Relaxed structures from a DFT study of interstitial H in amorphous In-Ga-Zn oxide (In:Ga:Zn = 1:3:6)

They can include metastable forms and reference structures, such as a clean host or a free molecule. Learned potentials proposed many of the starting structures, and made any amorphous part.

A periodic cell (Ga21HIn7O84Zn42, charge -1), relaxed in HSE06:
155
Lattice="12.3624 0 0 0 12.3624 0 0 0 12.3624" pbc="T T T"
Zn 10.503 8.377 0.061
Zn 11.185 3.103 0.169
O 4.367 10.979 0.193
Ga 6.475 3.805 0.415
In 2.982 8.079 0.394
Ga 5.626 9.683 0.671
O 7.307 2.21 0.846
O 8.692 8.33 0.796
Zn 10.668 12.267 0.762
O 7.171 5.434 0.915
Ga 1.163 0.983 1.024
O 2.342 3.619 1.224
Zn 8.526 10.285 1.177
O 0.08 11.852 1.237
Zn 6.421 0.493 1.321
O 9.808 3.663 1.348
Zn 3.419 5.226 1.266
Zn 10.043 5.575 1.381
O 6.752 10.984 1.352
O 12.068 5.569 1.487
O 2.847 0.751 1.648
O 5.053 4.089 1.642
O 2.111 9.928 1.628
O 4.542 8.612 1.704
O 11.686 8.752 1.676
Ga 3.337 11.335 1.669
O 0.026 2.242 1.795
Ga 0.463 7.223 1.829
O 9.264 0.497 1.962
Ga 8.819 2.316 1.977
O 2.365 6.691 2.044
Ga 0.36 10.232 2.042
Zn 3.855 2.443 2.207
Zn 0.783 4.199 2.262
Ga 6.128 5.492 2.56
Zn 8.485 7.854 2.668
O 5.536 1.336 2.903
O 6.732 7.169 3.07
O 9.591 6.289 3.217
O 8.822 9.747 3.18
O 4.206 11.148 3.275
Zn 4.198 9.221 3.549
O 7.167 4.358 3.585
Ga 12.31 2.052 3.67
O 8.511 2.13 3.815
O 0.394 7.258 3.756
O 12.304 10.389 3.872
In 9.093 0.098 3.962
O 4.8 5.792 3.988
Zn 2.384 6.71 3.976
Zn 6.611 2.568 4.064
O 3.524 2.947 4.11
O 0.249 3.801 4.107
O 1.227 0.84 4.204
Zn 10.471 9.539 4.237
Ga 5.215 12.357 4.187
Ga 8.403 5.413 4.421
O 10.902 1.327 4.551
Zn 11.145 6.482 4.575
Zn 7.461 9.991 4.552
O 7.016 11.953 4.629
Zn 0.865 8.931 4.736
Ga 5.916 7.221 4.827
O 2.801 8.48 4.765
O 5.751 9.145 4.753
Ga 3.985 4.476 5.016
Ga 2.687 1.551 5.074
Zn 12.065 12.026 5.105
O 10.04 11.192 5.206
Zn 9.662 2.676 5.404
O 2.467 5.418 5.364
O 9.65 4.59 5.456
O 10.42 8.098 5.532
O 4.177 0.602 5.606
O 7.502 6.534 5.577
O 6.743 2.209 5.955
In 0.872 4.339 6.047
O 11.878 5.88 6.41
O 4.893 7.45 6.401
Zn 7.198 0.399 6.507
O 1.861 2.471 6.46
O 7.84 9.481 6.471
Zn 8.653 7.739 6.555
Ga 2.917 8.3 6.653
O 0.878 8.867 6.705
O 1.869 11.539 6.702
O 4.653 4.248 6.756
H 2.707 11.041 6.768
In 5.703 9.454 7.008
Zn 9.44 10.562 6.98
O 11.945 12.131 7.046
Zn 10.147 5.199 7.211
O 9.738 2.405 7.318
Ga 6.113 3.241 7.291
O 3.641 9.799 7.421
In 11.517 7.803 7.465
O 5.918 11.572 7.497
Zn 1.148 0.925 7.63
Zn 4.448 6.039 7.601
Ga 0.479 10.539 7.638
O 8.656 12.225 7.641
Zn 4.467 0.502 7.67
Zn 10.507 0.722 7.945
O 2.779 6.978 7.896
O 9.659 6.944 8.033
O 10.995 9.804 8.033
O 7.427 4.231 8.15
O 1.124 4.345 8.214
Zn 2.611 3.099 8.346
O 5.56 2.037 8.56
Zn 1.321 6.175 8.647
O 2.896 1.182 8.659
Ga 8.881 3.195 8.707
O 12.234 1.809 8.886
Zn 7.326 11.326 8.862
O 5.884 8.807 8.952
O 10.196 4.471 9.107
Zn 11.984 3.648 9.332
O 1.191 10.285 9.324
O 12.273 7.1 9.429
O 5.04 5.951 9.451
O 8.58 9.993 9.544
In 3.28 10.427 9.488
Zn 6.909 5.377 9.593
O 10.584 12.097 9.739
Ga 10.371 10.252 9.816
Zn 9.842 6.319 9.981
Zn 7.45 8.574 10.006
O 8.183 2.259 10.122
Zn 4.763 7.853 10.213
Ga 6.278 1.916 10.26
O 3.059 3.613 10.308
O 7.938 6.707 10.416
O 6.889 0.019 10.483
Zn 12.083 0.856 10.527
Zn 0.737 8.671 10.476
Zn 3.162 1.412 10.57
Ga 4.345 4.834 10.747
O 3.067 8.655 10.735
In 8.95 0.434 10.925
Zn 4.976 11.82 10.904
O 6.008 3.885 10.984
O 11.31 9.293 10.988
O 12.35 4.083 11.275
O 4.884 1.391 11.425
O 1.393 1.354 11.567
Zn 1.73 3.41 11.745
Zn 12.259 5.995 11.685
O 6.15 8.508 11.708
O 10.674 1.411 11.817
O 10.368 6.414 11.897
O 3.901 6.083 11.988
O 9.445 11.171 12.13
Zn 7.44 7.083 12.305
O 0.987 7.51 12.254

A periodic cell (Ga21In7O84Zn42), relaxed in r2SCAN:
154
Lattice="12.3624 0 0 0 12.3624 0 0 0 12.3624" pbc="T T T"
O 4.187 10.832 0.006
Zn 10.511 8.341 0.117
Zn 11.215 3.161 0.157
Ga 6.503 3.802 0.422
In 2.739 8.25 0.573
O 8.678 8.323 0.719
Ga 5.512 9.595 0.651
O 7.39 2.251 0.841
Zn 10.524 12.313 0.802
O 7.26 5.407 0.932
O 6.653 11.065 0.96
Ga 1.093 0.974 1.054
Zn 8.468 10.254 1.091
O 2.348 3.624 1.239
Zn 3.412 5.246 1.194
O 9.884 3.686 1.391
Zn 9.986 5.597 1.356
O 12.287 11.909 1.358
O 12.02 5.507 1.466
O 2.827 0.77 1.602
O 5.067 4.109 1.62
O 2.002 10.026 1.623
Ga 3.312 11.366 1.574
Zn 6.859 0.496 1.662
O 4.458 8.595 1.743
O 11.597 8.758 1.815
O 0.016 2.266 1.85
Ga 0.33 7.167 1.866
O 9.024 0.501 2.022
Ga 8.838 2.413 2.028
O 2.291 6.663 1.987
Ga 0.25 10.278 2.121
Zn 3.891 2.467 2.168
Zn 0.783 4.197 2.299
Ga 6.107 5.522 2.523
Zn 8.462 7.868 2.618
O 5.598 1.389 2.898
O 6.701 7.21 2.993
O 8.755 9.737 3.025
O 4.334 11.138 3.072
O 9.551 6.313 3.168
O 7.093 4.415 3.65
Zn 4.249 9.274 3.584
Ga 12.335 2.048 3.723
O 0.353 7.133 3.78
O 8.561 2.264 3.874
O 4.725 5.914 3.885
Zn 2.399 6.683 3.908
O 12.264 10.429 3.962
In 9.155 0.226 4.101
Zn 6.608 2.609 4.135
O 3.6 3.026 4.096
Ga 5.226 12.349 4.105
O 1.332 0.901 4.215
O 0.357 3.783 4.208
Zn 10.404 9.51 4.16
Ga 8.385 5.471 4.407
O 10.949 1.315 4.631
Zn 11.113 6.359 4.643
O 2.72 8.528 4.59
O 6.99 12.009 4.606
Zn 0.681 8.819 4.721
O 5.846 9.222 4.739
Zn 7.641 10.081 4.683
Ga 5.928 7.298 4.751
Ga 4.027 4.591 4.978
Ga 2.788 1.649 5.077
O 9.535 10.945 5.15
Zn 0.258 11.979 5.285
Zn 9.803 2.808 5.365
O 9.763 4.741 5.389
O 4.124 0.471 5.486
O 2.528 5.559 5.454
O 10.463 8.076 5.517
O 7.487 6.607 5.554
O 6.672 2.202 6.007
In 1.029 4.329 6.172
O 4.807 7.51 6.309
Ga 2.902 8.341 6.424
Zn 7.018 0.371 6.53
O 11.984 5.863 6.512
O 2.136 2.488 6.596
Zn 8.702 7.742 6.574
O 4.749 4.437 6.672
O 0.872 8.899 6.666
O 7.84 9.443 6.67
O 1.694 11.767 6.819
O 11.548 11.764 6.897
In 5.759 9.431 7.013
Zn 9.595 10.641 7.057
O 9.827 2.461 7.248
Zn 10.243 5.169 7.235
O 3.647 9.896 7.156
Ga 6.126 3.361 7.264
Zn 3.742 11.965 7.278
In 11.556 7.778 7.511
O 5.778 11.539 7.538
Zn 4.422 6.165 7.609
O 8.584 12.273 7.62
Ga 0.448 10.546 7.686
Zn 1.249 0.999 7.825
Zn 10.51 0.738 7.873
O 7.533 4.306 8.039
O 9.688 6.897 8.034
O 2.811 7.354 8.04
O 10.956 9.679 8.241
Zn 3.219 2.819 8.337
O 1.359 4.346 8.299
Ga 8.944 3.23 8.64
O 5.265 2.556 8.671
Zn 1.449 6.185 8.668
O 2.997 0.833 8.786
O 12.193 1.772 8.831
Zn 7.277 11.375 8.815
O 10.286 4.452 9.125
O 5.425 8.826 9.081
In 3.27 9.329 9.142
Zn 12.139 3.67 9.285
O 1.306 10.059 9.292
O 5.01 5.819 9.4
Zn 6.916 5.331 9.527
O 12.344 7.031 9.513
O 8.394 10.006 9.638
O 10.532 12.111 9.712
Ga 10.2 10.267 9.928
O 8.131 2.315 9.991
Zn 9.77 6.311 9.951
Zn 7.171 8.633 10.007
Ga 6.182 2.006 10.189
O 3.061 3.403 10.33
O 7.843 6.762 10.314
O 6.85 0.14 10.394
Zn 12.019 0.862 10.532
Zn 0.541 8.685 10.519
Zn 3.145 1.231 10.655
Ga 4.372 4.598 10.669
Zn 4.779 7.401 10.707
In 8.918 0.567 10.867
O 3.108 8.406 10.93
O 6.101 3.87 10.983
O 11.235 9.416 11.122
O 0.029 4.072 11.253
O 4.867 1.45 11.479
O 1.324 1.28 11.582
Zn 12.231 5.998 11.57
Zn 5.534 12.018 11.703
O 10.641 1.455 11.848
Zn 1.744 3.353 11.761
O 6.145 8.399 11.775
O 4.029 5.911 11.89
O 10.319 6.399 11.855
O 9.331 11.276 12.09
Zn 7.554 6.996 12.252
O 0.806 7.575 12.306
